Relaxed crystal structures

VPtAl (F-43m), relaxed in PBEsol:
{"group": "F-43m", "cell": {"a": 5.83}, "sites": [["V", "4a", 0, 0, 0], ["Al", "4b", 0.5, 0.5, 0.5], ["Pt", "4c", 0.25, 0.25, 0.25]]}
